Relaxed structures from a DFT study of the O vacancy at the I1 stacking fault on (0001) in ZnO (P63mc)

They can include metastable forms and reference structures, such as a clean host or a free molecule. Learned potentials proposed many of the starting structures, and made any amorphous part.

A guest at one site (O107Zn108), relaxed in r2SCAN:
215
Lattice="9.7068 -5.6042 0 0 11.2085 0 -1.6178 0.934 23.4646" pbc="T T T"
O 4.853 -2.803 1.974
O 8.088 -2.801 1.971
O 3.235 -0.001 1.974
O 6.472 0 1.977
O 1.617 2.802 1.971
O 4.854 2.803 1.974
O 8.089 2.802 1.974
O -0.002 5.604 1.971
O 3.236 5.604 1.973
O 6.471 5.604 1.975
O 1.618 8.406 1.975
O 0 11.207 1.973
Zn 6.472 -3.735 2.606
Zn 1.617 -0.934 2.609
Zn 4.852 -0.934 2.607
Zn 8.09 -0.935 2.609
Zn -0.001 1.868 2.601
Zn 3.235 1.868 2.602
Zn 6.47 1.869 2.607
Zn 1.617 4.671 2.601
Zn 4.853 4.67 2.609
Zn 8.09 4.67 2.607
Zn -0.001 7.471 2.606
Zn 3.236 7.471 2.607
O 6.473 -3.734 4.587
O 1.617 -0.932 4.59
O 4.85 -0.933 4.587
O 8.091 -0.935 4.59
O 0 1.868 4.579
O 3.235 1.868 4.58
O 6.468 1.87 4.587
O 1.617 4.67 4.579
O 4.851 4.669 4.59
O 8.092 4.671 4.587
O -0.001 7.469 4.587
O 3.236 7.469 4.587
Zn 4.853 -2.802 5.215
Zn 8.094 -2.805 5.223
Zn 0 0.006 5.223
Zn 3.234 0.006 5.223
Zn 6.47 0 5.213
Zn 1.617 2.802 5.212
Zn 4.847 2.799 5.223
Zn 8.089 2.802 5.215
Zn 0.005 5.601 5.223
Zn 3.23 5.6 5.223
Zn 6.471 5.604 5.213
Zn 1.617 8.406 5.213
O 4.853 -2.803 7.196
O 8.101 -2.808 7.204
O 0 0.013 7.204
O 3.234 0.013 7.204
O 6.47 0 7.193
O 1.617 2.802 7.185
O 4.84 2.796 7.204
O 8.088 2.802 7.196
O 0.011 5.596 7.204
O 3.223 5.596 7.204
O 6.471 5.604 7.194
O 1.617 8.405 7.193
Zn 6.475 -3.735 7.823
Zn 1.617 -0.934 7.818
Zn 4.849 -0.932 7.822
Zn 8.089 -0.935 7.818
Zn 6.466 1.87 7.822
Zn 4.852 4.67 7.818
Zn 8.092 4.672 7.822
Zn 0 7.467 7.823
Zn 3.234 7.467 7.822
Zn 0.019 1.879 7.861
Zn 3.215 1.879 7.86
Zn 1.617 4.647 7.861
O 6.482 -3.727 9.803
O 4.84 -0.929 9.803
O 8.081 -0.93 9.795
O 0.046 1.894 9.844
O 3.189 1.894 9.843
O 6.46 1.877 9.803
O 1.617 4.617 9.844
O 4.861 4.674 9.795
O 8.102 4.675 9.803
O -0.003 7.458 9.803
O 3.238 7.458 9.803
O 1.617 10.265 9.795
Zn 4.853 -2.802 10.431
Zn 8.102 -2.795 10.431
Zn 0.013 0.007 10.431
Zn 3.222 0.007 10.431
Zn 6.464 0.004 10.423
Zn 4.84 2.809 10.431
Zn 8.089 2.802 10.431
Zn 0 5.589 10.431
Zn 3.235 5.589 10.431
Zn 6.478 5.608 10.423
Zn 1.618 8.398 10.423
Zn 1.617 2.802 10.67
O 4.854 -2.802 12.415
O 8.15 -2.789 12.415
O 0.042 0.046 12.415
O 3.194 0.046 12.415
O 6.469 0.001 12.405
O 4.793 2.815 12.415
O 8.089 2.802 12.415
O 0.019 5.544 12.415
O 3.217 5.545 12.415
O 6.474 5.605 12.405
O 1.618 8.403 12.405
Zn 8.094 -4.668 13.029
Zn 6.501 -1.876 13.026
Zn 3.227 -1.839 13.026
Zn 4.849 0.936 13.029
Zn 8.111 0.912 13.026
Zn 1.618 1.141 12.964
Zn 0.18 3.632 12.963
Zn 3.057 3.633 12.964
Zn 6.442 3.728 13.026
Zn 1.618 6.533 13.029
Zn 4.833 6.516 13.026
Zn 0.009 9.369 13.026
O 1.619 0.962 14.948
O 0.025 3.722 14.948
O 3.213 3.722 14.948
O 8.09 -4.671 15.003
O 3.235 -1.863 15.002
O 6.477 -1.869 15.002
O 4.854 0.934 15.003
O 8.094 0.93 15.002
O 6.467 3.735 15.002
O 1.619 6.538 15.003
O 4.851 6.534 15.002
O 0.002 9.345 15.002
Zn 4.854 -2.802 15.623
Zn 8.107 -2.795 15.609
Zn 0.016 0.011 15.609
Zn 3.221 0.011 15.609
Zn 6.471 0 15.63
Zn 4.837 2.809 15.609
Zn 8.09 2.802 15.623
Zn 0.003 5.585 15.609
Zn 3.234 5.585 15.609
Zn 6.473 5.604 15.63
Zn 1.619 8.405 15.63
Zn 1.619 2.802 15.658
O 4.854 -2.802 17.604
O 8.097 -2.799 17.592
O 0.007 0.004 17.592
O 3.231 0.004 17.592
O 6.472 0 17.609
O 1.619 2.802 17.62
O 4.848 2.805 17.592
O 8.09 2.802 17.604
O 0.002 5.597 17.592
O 3.236 5.597 17.592
O 6.473 5.604 17.609
O 1.619 8.406 17.609
Zn 8.094 -4.668 18.226
Zn 3.238 -1.863 18.231
Zn 6.475 -1.871 18.23
Zn 1.619 0.929 18.246
Zn 4.85 0.936 18.227
Zn 8.094 0.933 18.23
Zn -0.003 3.738 18.245
Zn 3.241 3.738 18.246
Zn 6.469 3.733 18.231
Zn 1.619 6.534 18.227
Zn 4.85 6.537 18.23
Zn 0 9.345 18.23
O 8.091 -4.67 20.208
O 3.237 -1.866 20.212
O 6.473 -1.869 20.211
O 1.619 0.933 20.221
O 4.853 0.935 20.208
O 8.091 0.934 20.211
O 0 3.736 20.221
O 3.237 3.736 20.221
O 6.47 3.735 20.212
O 1.619 6.537 20.209
O 4.852 6.538 20.211
O 0 9.342 20.211
Zn 4.854 -2.802 20.843
Zn 8.088 -2.804 20.848
Zn 3.239 0 20.849
Zn 6.471 0 20.84
Zn 4.856 2.8 20.849
Zn 8.09 2.802 20.843
Zn 0.002 5.607 20.848
Zn 3.236 5.607 20.848
Zn 6.472 5.604 20.841
Zn 1.618 8.407 20.841
Zn -0.002 11.208 20.848
Zn 1.619 2.802 20.851
O 4.853 -2.803 22.824
O 8.088 -2.803 22.826
O 0 -0.001 22.827
O 3.237 0 22.828
O 6.471 0.001 22.821
O 1.619 2.802 22.829
O 4.855 2.801 22.828
O 8.09 2.803 22.824
O 0.001 5.606 22.826
O 3.236 5.605 22.827
O 6.471 5.604 22.822
O 1.618 8.407 22.822
Zn 6.47 -1.867 23.456
Zn 1.618 0.933 23.459
Zn 4.855 0.933 23.461
Zn 8.088 0.935 23.456
Zn 0 3.737 23.456
Zn 3.237 3.737 23.459
Zn 6.473 3.737 23.458
Zn 1.619 6.54 23.458
Zn 4.855 6.539 23.459
Zn 8.088 6.537 23.458
Zn 0.001 9.339 23.459
Zn 3.236 9.339 23.458

A guest at one site (O107Zn108), relaxed in r2SCAN:
215
Lattice="9.7068 -5.6042 0 0 11.2085 0 -1.6178 0.934 23.4646" pbc="T T T"
Zn 4.854 -2.801 0
Zn 8.091 -2.803 0
Zn 0.002 0.001 0.002
Zn 6.471 0.001 0.003
Zn 8.089 2.802 0
Zn 0.002 5.604 0
Zn 3.236 5.604 0.002
Zn 6.47 5.604 0
Zn 1.618 8.408 0
O 4.854 -2.799 1.981
O 8.092 -2.804 1.98
O 0.002 0.002 1.983
O 3.236 0 1.974
O 6.469 0.001 1.984
O 1.618 2.803 1.973
O 4.854 2.803 1.974
O 8.087 2.801 1.981
O 0.003 5.603 1.98
O 3.236 5.602 1.983
O 6.468 5.603 1.98
O 1.618 8.41 1.98
Zn 6.472 -3.736 2.608
Zn 1.623 -0.93 2.617
Zn 4.849 -0.93 2.617
Zn 8.089 -0.934 2.607
Zn 0.006 1.871 2.617
Zn 3.236 1.868 2.603
Zn 6.466 1.871 2.617
Zn 1.619 4.665 2.617
Zn 4.853 4.665 2.617
Zn 8.089 4.671 2.607
Zn 0 7.473 2.608
Zn 3.236 7.473 2.607
O 6.471 -3.736 4.589
O 1.629 -0.927 4.598
O 4.843 -0.927 4.598
O 8.089 -0.934 4.587
O 0.012 1.874 4.598
O 3.236 1.868 4.576
O 6.46 1.874 4.598
O 1.619 4.657 4.598
O 4.853 4.657 4.598
O 8.09 4.671 4.587
O 0 7.473 4.589
O 3.236 7.472 4.587
Zn 4.853 -2.799 5.215
Zn 8.092 -2.803 5.216
Zn 0.001 0.001 5.214
Zn 6.47 0.001 5.214
Zn 8.086 2.801 5.216
Zn 0.003 5.602 5.216
Zn 3.236 5.603 5.214
Zn 6.469 5.602 5.216
Zn 1.619 8.41 5.216
Zn 3.236 0.023 5.251
Zn 1.638 2.791 5.252
Zn 4.834 2.791 5.251
O 4.854 -2.792 7.196
O 8.097 -2.808 7.196
O 6.475 -0.003 7.192
O 3.235 0.053 7.234
O 1.664 2.775 7.234
O 4.806 2.775 7.234
O 8.08 2.796 7.196
O 0.009 5.6 7.196
O 3.235 5.609 7.192
O 6.461 5.599 7.196
O 1.616 8.417 7.196
O -0.005 11.206 7.192
Zn 6.471 -3.736 7.823
Zn 1.62 -0.923 7.821
Zn 4.85 -0.923 7.821
Zn 8.092 -0.936 7.819
Zn 0.011 1.865 7.821
Zn 6.459 1.865 7.822
Zn 1.626 4.662 7.821
Zn 4.844 4.661 7.822
Zn 8.085 4.668 7.819
Zn -0.001 7.472 7.823
Zn 3.235 7.476 7.819
Zn 3.235 1.868 8.061
O 6.47 -3.737 9.801
O 1.656 -0.886 9.8
O 4.814 -0.886 9.799
O 8.089 -0.935 9.795
O 0.061 1.878 9.8
O 6.408 1.878 9.799
O 1.639 4.612 9.799
O 4.83 4.611 9.8
O 8.088 4.67 9.795
O -0.001 7.472 9.801
O 3.235 7.473 9.795
Zn 3.235 0.207 10.343
Zn 1.796 2.699 10.344
Zn 4.672 2.697 10.343
Zn 4.847 -2.769 10.414
Zn 8.119 -2.814 10.414
Zn 0.001 0.001 10.422
Zn 6.468 0.001 10.422
Zn 8.056 2.79 10.414
Zn 0.025 5.583 10.414
Zn 3.235 5.602 10.422
Zn 6.444 5.582 10.414
Zn 1.622 8.439 10.414
O 3.235 0.029 12.335
O 1.642 2.788 12.335
O 4.827 2.788 12.334
O 4.854 -2.79 12.395
O 8.098 -2.81 12.395
O 6.477 -0.003 12.401
O 8.078 2.795 12.395
O 0.011 5.6 12.395
O 3.235 5.611 12.401
O 6.459 5.599 12.395
O 1.615 8.419 12.395
O -0.007 11.205 12.401
Zn 6.483 -1.872 13.025
Zn 3.235 -1.835 12.993
Zn 1.615 0.933 13.013
Zn 4.855 0.933 13.013
Zn 8.098 0.926 13.025
Zn 0.028 3.72 12.993
Zn 3.235 3.738 13.013
Zn 6.442 3.719 12.993
Zn 8.078 6.53 13.025
Zn 1.619 6.551 13.025
Zn 4.85 6.551 13.025
Zn -0.013 9.336 13.025
O 3.235 -1.858 14.979
O 6.474 -1.869 15.003
O 1.619 0.935 14.99
O 4.852 0.935 14.99
O 8.091 0.932 15.003
O 0.008 3.731 14.979
O 3.235 3.735 14.99
O 6.462 3.731 14.979
O 1.618 6.542 15.003
O 4.852 6.542 15.003
O 8.086 6.536 15.003
O -0.004 9.34 15.003
Zn 4.848 -2.796 15.625
Zn 8.096 -2.801 15.624
Zn 0.001 0.001 15.628
Zn 3.235 0.003 15.63
Zn 6.47 0.001 15.628
Zn 1.62 2.801 15.629
Zn 4.851 2.801 15.63
Zn 8.081 2.803 15.625
Zn 0.003 5.597 15.624
Zn 3.235 5.603 15.628
Zn 6.468 5.597 15.624
Zn 1.622 8.413 15.624
O 4.852 -2.8 17.606
O 8.091 -2.801 17.605
O 0.001 0.001 17.608
O 3.236 0.001 17.607
O 6.47 0.001 17.608
O 1.619 2.802 17.607
O 4.853 2.802 17.607
O 8.087 2.803 17.606
O 0.001 5.603 17.606
O 3.236 5.603 17.608
O 6.47 5.602 17.605
O 1.62 8.409 17.605
Zn 8.088 -4.67 18.236
Zn 3.236 -1.867 18.242
Zn 6.472 -1.868 18.237
Zn 1.618 0.934 18.241
Zn 4.854 0.934 18.242
Zn 8.09 0.934 18.237
Zn 0.001 3.736 18.241
Zn 3.236 3.737 18.241
Zn 6.471 3.736 18.242
Zn 1.618 6.54 18.236
Zn 4.854 6.54 18.237
Zn -0.001 9.34 18.237
O 8.088 -4.67 20.217
O 3.236 -1.868 20.221
O 6.471 -1.867 20.218
O 1.618 0.934 20.22
O 4.854 0.934 20.221
O 8.089 0.935 20.218
O 0 3.737 20.22
O 3.236 3.737 20.22
O 6.472 3.737 20.221
O 1.618 6.54 20.217
O 4.855 6.539 20.218
O 0 9.34 20.218
Zn 8.089 -2.803 20.85
Zn -0.001 0 20.849
Zn 0.001 5.606 20.85
Zn 3.236 5.606 20.849
Zn 4.854 -2.802 20.852
Zn 3.236 0 20.853
Zn 6.472 0 20.853
Zn 1.618 2.803 20.851
Zn 4.854 2.802 20.853
Zn 8.09 2.802 20.852
Zn 6.471 5.605 20.853
Zn 1.617 8.406 20.853
O 4.854 -2.802 22.833
O 8.089 -2.803 22.83
O -0.001 0 22.829
O 3.237 0.001 22.832
O 6.472 0 22.834
O 1.618 2.803 22.83
O 4.854 2.802 22.832
O 8.09 2.802 22.833
O 0.001 5.606 22.829
O 3.236 5.606 22.829
O 6.472 5.605 22.834
O 1.618 8.407 22.834
Zn 1.618 0.934 23.46
Zn 0 3.737 23.459
Zn 3.236 3.737 23.46

A guest at one site (O107Zn108), relaxed in r2SCAN:
215
Lattice="9.7068 -5.6042 0 0 11.2085 0 -1.6178 0.934 23.4646" pbc="T T T"
O 4.854 -2.803 1.969
O 8.089 -2.802 1.964
O 0 0 1.968
O 3.236 0 1.971
O 6.472 0.001 1.969
O 1.618 2.802 1.968
O 4.855 2.803 1.97
O 8.09 2.802 1.963
O 0 5.604 1.965
O 3.237 5.604 1.963
O 6.472 5.605 1.965
O 1.619 8.405 1.97
Zn 6.473 -3.736 2.599
Zn 1.618 -0.934 2.6
Zn 4.855 -0.934 2.6
Zn 8.091 -0.935 2.599
Zn 0 1.869 2.599
Zn 3.236 1.869 2.6
Zn 6.473 1.869 2.602
Zn 1.619 4.671 2.597
Zn 4.854 4.672 2.599
Zn 8.089 4.669 2.597
Zn -0.001 7.472 2.599
Zn 3.236 7.471 2.602
O 6.472 -3.736 4.58
O 1.618 -0.934 4.579
O 4.854 -0.934 4.58
O 8.09 -0.934 4.58
O 0.001 1.868 4.578
O 3.236 1.868 4.579
O 6.473 1.869 4.582
O 1.619 4.67 4.577
O 4.855 4.671 4.58
O 8.09 4.67 4.577
O 0 7.472 4.58
O 3.237 7.471 4.582
Zn 4.854 -2.801 5.213
Zn 8.091 -2.802 5.212
Zn 0.001 0 5.212
Zn 3.236 0 5.212
Zn 6.471 0 5.213
Zn 1.618 2.802 5.212
Zn 4.853 2.802 5.211
Zn 8.091 2.804 5.213
Zn 0.002 5.603 5.212
Zn 3.235 5.602 5.213
Zn 6.474 5.604 5.212
Zn 1.618 8.407 5.211
O 4.853 -2.798 7.193
O 8.091 -2.803 7.191
O 0.003 0.001 7.191
O 3.234 0.001 7.191
O 6.467 -0.001 7.193
O 1.618 2.8 7.191
O 4.852 2.801 7.191
O 8.092 2.807 7.194
O 0.004 5.6 7.193
O 3.233 5.6 7.194
O 6.477 5.603 7.193
O 1.618 8.408 7.191
Zn 6.471 -3.735 7.819
Zn 1.618 -0.932 7.828
Zn 4.847 -0.93 7.834
Zn 8.088 -0.934 7.819
Zn 0.003 1.867 7.828
Zn 3.235 1.867 7.828
Zn 6.473 1.87 7.818
Zn 1.618 4.662 7.834
Zn 4.856 4.67 7.819
Zn 8.097 4.674 7.834
Zn 0.002 7.47 7.819
Zn 3.235 7.471 7.818
O 6.466 -3.731 9.798
O 1.619 -0.935 9.807
O 4.836 -0.923 9.816
O 8.083 -0.931 9.798
O 0 1.869 9.807
O 3.237 1.869 9.807
O 6.478 1.873 9.798
O 1.619 4.649 9.817
O 4.862 4.673 9.798
O 8.108 4.681 9.817
O 0.003 7.465 9.798
O 3.235 7.465 9.798
Zn 4.847 -2.799 10.429
Zn 8.086 -2.8 10.427
Zn 6.466 0.005 10.429
Zn 4.858 2.804 10.426
Zn 8.098 2.805 10.429
Zn 0 5.596 10.43
Zn 3.238 5.596 10.429
Zn 6.478 5.61 10.43
Zn 1.619 8.402 10.426
Zn 0.021 0.012 10.469
Zn 3.216 0.012 10.469
Zn 1.619 2.779 10.469
O 8.086 -2.8 12.41
O 6.463 0.008 12.415
O 4.858 2.804 12.41
O 8.101 2.806 12.415
O -0.001 5.592 12.415
O 3.239 5.592 12.415
O 6.481 5.612 12.415
O 1.619 8.402 12.41
O 4.843 8.41 12.415
O 0.047 0.027 12.457
O 3.19 0.027 12.456
O 1.619 2.748 12.457
Zn 8.102 -4.667 13.043
Zn 3.228 -1.859 13.043
Zn 6.467 -1.865 13.035
Zn 4.842 0.937 13.043
Zn 8.09 0.934 13.044
Zn 0.004 3.724 13.043
Zn 3.233 3.724 13.043
Zn 6.477 3.739 13.035
Zn 1.619 6.533 13.035
Zn 4.854 6.538 13.044
Zn 0.01 9.35 13.043
Zn 1.619 0.934 13.288
O 8.152 -4.682 15.022
O 6.473 -1.868 15.011
O 3.215 -1.809 15.022
O 4.792 0.923 15.022
O 8.09 0.934 15.022
O 0.042 3.688 15.022
O 3.196 3.688 15.022
O 6.471 3.736 15.011
O 1.619 6.539 15.011
O 4.854 6.538 15.022
O 0.022 9.4 15.022
Zn 4.831 -2.779 15.632
Zn 8.092 -2.803 15.636
Zn 6.441 0.009 15.632
Zn 0.183 0.105 15.566
Zn 3.054 0.105 15.567
Zn 1.619 2.592 15.566
Zn 4.852 2.801 15.636
Zn 8.113 2.825 15.632
Zn 0.009 5.573 15.632
Zn 3.229 5.573 15.632
Zn 6.503 5.613 15.632
Zn 1.619 8.409 15.636
O 4.85 -2.798 17.608
O 8.089 -2.802 17.61
O 0.025 0.014 17.553
O 3.212 0.014 17.553
O 6.467 0.002 17.608
O 1.619 2.774 17.553
O 4.855 2.803 17.61
O 8.094 2.806 17.608
O 0.002 5.599 17.608
O 3.235 5.599 17.608
O 6.478 5.606 17.608
O 1.619 8.405 17.61
Zn 8.108 -4.678 18.214
Zn 6.472 -1.868 18.237
Zn 3.234 -1.849 18.214
Zn 4.836 0.926 18.214
Zn 8.09 0.934 18.229
Zn 0.016 3.725 18.214
Zn 3.221 3.725 18.214
Zn 6.472 3.736 18.237
Zn 1.619 6.538 18.237
Zn 4.854 6.538 18.229
Zn 0.003 9.36 18.214
Zn 1.619 0.934 18.263
O 8.096 -4.673 20.198
O 3.236 -1.861 20.198
O 6.472 -1.868 20.215
O 1.619 0.934 20.226
O 4.847 0.931 20.198
O 8.09 0.934 20.21
O 0.007 3.732 20.198
O 3.23 3.732 20.198
O 6.472 3.736 20.215
O 1.619 6.539 20.215
O 4.854 6.538 20.21
O 0.001 9.348 20.198
Zn 4.849 -2.801 20.836
Zn 8.093 -2.804 20.832
Zn 6.468 0.003 20.836
Zn 4.85 2.8 20.832
Zn 8.094 2.803 20.836
Zn -0.001 5.6 20.836
Zn 3.238 5.599 20.836
Zn 6.475 5.608 20.836
Zn 1.619 8.411 20.832
Zn 3.24 -0.002 20.852
Zn 1.619 2.807 20.851
Zn -0.003 11.206 20.851
O 4.852 -2.802 22.817
O 8.091 -2.803 22.814
O 0.001 -0.001 22.827
O 3.237 0 22.827
O 6.471 0.002 22.817
O 1.619 2.803 22.827
O 4.853 2.801 22.815
O 8.092 2.803 22.817
O 0 5.603 22.817
O 3.237 5.602 22.817
O 6.473 5.606 22.817
O 1.619 8.408 22.815
Zn 6.472 -1.868 23.446
Zn 6.472 3.736 23.446
Zn -1.617 6.538 23.449
Zn 1.619 6.539 23.446
Zn 4.854 6.538 23.449
Zn 8.088 -4.668 23.453
Zn 1.619 0.934 23.457
Zn 4.856 0.936 23.455
Zn -0.002 3.737 23.453
Zn 3.239 3.737 23.455
Zn 0.002 9.338 23.455
Zn 3.236 9.338 23.455

A guest at one site (O107Zn108), relaxed in r2SCAN:
215
Lattice="9.7068 -5.6042 0 0 11.2085 0 -1.6178 0.934 23.4646" pbc="T T T"
Zn 4.854 -2.801 0.002
Zn 8.095 -2.804 0.011
Zn 0.001 0.007 0.011
Zn 3.235 0.007 0.011
Zn 6.472 0.001 0.001
Zn 4.848 2.8 0.011
Zn 8.089 2.803 0.002
Zn 0.005 5.601 0.011
Zn 3.231 5.601 0.011
Zn 6.471 5.605 0.001
Zn 1.618 8.407 0.001
O 4.854 -2.802 1.983
O 8.102 -2.808 1.992
O 0.001 0.014 1.992
O 3.235 0.014 1.992
O 6.473 0 1.982
O 1.618 2.803 1.97
O 4.842 2.797 1.992
O 8.09 2.803 1.983
O 0.012 5.597 1.992
O 3.225 5.597 1.992
O 6.471 5.604 1.982
O 1.618 8.408 1.982
Zn 6.475 -3.734 2.609
Zn 1.618 -0.931 2.608
Zn 4.851 -0.931 2.609
Zn 8.091 -0.935 2.608
Zn 0.021 1.88 2.647
Zn 3.216 1.88 2.646
Zn 6.468 1.87 2.609
Zn 1.618 4.647 2.646
Zn 4.852 4.67 2.608
Zn 8.092 4.673 2.609
Zn 0.001 7.469 2.609
Zn 3.235 7.469 2.609
O 6.481 -3.729 4.59
O 4.844 -0.929 4.59
O 8.087 -0.932 4.586
O 0.048 1.896 4.629
O 3.189 1.896 4.629
O 6.463 1.875 4.59
O 1.619 4.616 4.629
O 4.858 4.673 4.586
O 8.1 4.675 4.59
O -0.001 7.462 4.59
O 3.238 7.462 4.59
O 1.619 10.271 4.586
Zn 4.854 -2.802 5.217
Zn 8.102 -2.799 5.217
Zn 0.009 0.01 5.217
Zn 3.229 0.01 5.216
Zn 6.469 0.002 5.21
Zn 4.842 2.805 5.216
Zn 8.09 2.803 5.217
Zn 0.005 5.593 5.216
Zn 3.233 5.593 5.216
Zn 6.476 5.607 5.21
Zn 1.619 8.403 5.21
Zn 1.619 2.802 5.459
O 4.854 -2.802 7.196
O 8.152 -2.814 7.195
O 6.473 -0.001 7.185
O 0.021 0.06 7.195
O 3.215 0.06 7.195
O 4.792 2.79 7.195
O 8.09 2.802 7.196
O 0.042 5.556 7.195
O 3.195 5.556 7.195
O 6.471 5.603 7.185
O 1.618 8.407 7.185
Zn 0.182 1.973 7.74
Zn 3.055 1.973 7.74
Zn 1.619 4.461 7.74
Zn 6.502 -3.728 7.806
Zn 1.618 -0.931 7.809
Zn 4.831 -0.912 7.806
Zn 8.092 -0.936 7.809
Zn 6.441 1.876 7.806
Zn 4.851 4.669 7.809
Zn 8.112 4.692 7.806
Zn 0.009 7.441 7.806
Zn 3.228 7.441 7.806
O 0.024 1.882 9.726
O 3.212 1.882 9.726
O 1.618 4.643 9.726
O 6.477 -3.735 9.781
O 1.618 -0.935 9.783
O 4.85 -0.93 9.781
O 8.089 -0.934 9.783
O 6.466 1.869 9.781
O 4.855 4.671 9.783
O 8.093 4.674 9.781
O 0.002 7.467 9.781
O 3.234 7.467 9.781
Zn 4.854 -2.802 10.404
Zn 8.107 -2.809 10.389
Zn 0.003 0.019 10.389
Zn 3.234 0.019 10.389
Zn 6.472 0 10.412
Zn 1.618 2.802 10.437
Zn 4.836 2.795 10.389
Zn 8.09 2.802 10.404
Zn 0.016 5.593 10.389
Zn 3.221 5.593 10.389
Zn 6.472 5.604 10.412
Zn 1.618 8.407 10.412
O 4.854 -2.802 12.39
O 8.096 -2.806 12.378
O 0 0.008 12.378
O 3.236 0.008 12.378
O 6.475 -0.002 12.396
O 1.618 2.802 12.403
O 4.847 2.798 12.378
O 8.089 2.802 12.39
O 0.008 5.601 12.378
O 3.229 5.601 12.378
O 6.468 5.602 12.396
O 1.618 8.411 12.396
Zn 3.239 -1.86 13.017
Zn 6.477 -1.874 13.016
Zn 1.618 0.928 13.026
Zn 4.856 0.933 13.021
Zn 8.097 0.933 13.016
Zn -0.005 3.739 13.026
Zn 3.241 3.739 13.026
Zn 6.466 3.73 13.017
Zn 1.618 6.541 13.021
Zn 4.846 6.537 13.016
Zn 8.087 6.537 13.021
Zn -0.002 9.348 13.016
O 8.089 -4.67 15.001
O 3.236 -1.865 14.998
O 6.473 -1.87 14.998
O 1.618 0.933 15.004
O 4.853 0.934 15.001
O 8.092 0.934 14.998
O -0.001 3.737 15.004
O 3.237 3.737 15.004
O 6.469 3.734 14.998
O 1.618 6.539 15.001
O 4.851 6.538 14.998
O -0.001 9.343 14.998
Zn 4.853 -2.802 15.63
Zn 8.088 -2.803 15.635
Zn -0.001 0 15.635
Zn 3.237 0 15.636
Zn 6.473 -0.001 15.628
Zn 1.618 2.802 15.633
Zn 4.854 2.801 15.636
Zn 8.089 2.803 15.63
Zn 0.001 5.606 15.635
Zn 3.235 5.606 15.635
Zn 6.469 5.603 15.629
Zn 1.618 8.41 15.629
O 4.853 -2.802 17.611
O 8.088 -2.802 17.614
O 0 0 17.614
O 3.237 0 17.616
O 6.471 0.001 17.609
O 1.618 2.802 17.613
O 4.854 2.802 17.616
O 8.089 2.803 17.611
O 0 5.606 17.614
O 3.236 5.605 17.614
O 6.47 5.604 17.611
O 1.618 8.408 17.611
Zn 3.236 -1.868 18.246
Zn 6.47 -1.867 18.243
Zn 1.618 0.934 18.245
Zn 4.855 0.934 18.248
Zn 8.088 0.935 18.243
Zn 0 3.737 18.243
Zn 3.236 3.737 18.245
Zn 6.472 3.737 18.246
Zn 1.618 6.541 18.244
Zn 4.854 6.539 18.247
Zn 8.088 6.538 18.244
Zn 0 9.34 18.247
O 8.089 -4.671 20.224
O 3.236 -1.868 20.227
O 6.47 -1.866 20.223
O 1.617 0.934 20.225
O 4.854 0.934 20.229
O 8.088 0.935 20.223
O 0 3.737 20.222
O 3.236 3.738 20.225
O 6.471 3.737 20.227
O 1.619 6.539 20.224
O 4.853 6.539 20.228
O 0 9.341 20.228
Zn 4.855 -2.801 20.858
Zn 8.088 -2.802 20.853
Zn 0 0.001 20.86
Zn 3.235 0.001 20.858
Zn 6.473 0 20.861
Zn 1.618 2.803 20.854
Zn 4.853 2.804 20.858
Zn 8.089 2.801 20.858
Zn 0 5.605 20.853
Zn 3.235 5.605 20.86
Zn 6.472 5.605 20.859
Zn 1.618 8.406 20.859
O 4.857 -2.799 22.839
O 8.089 -2.801 22.831
O 0 0.003 22.842
O 3.233 0.002 22.839
O 6.474 -0.001 22.842
O 1.618 2.803 22.832
O 4.851 2.805 22.839
O 8.089 2.8 22.839
O 0 5.605 22.831
O 3.234 5.604 22.842
O 6.474 5.606 22.84
O 1.618 8.404 22.84
Zn 0 3.737 23.462
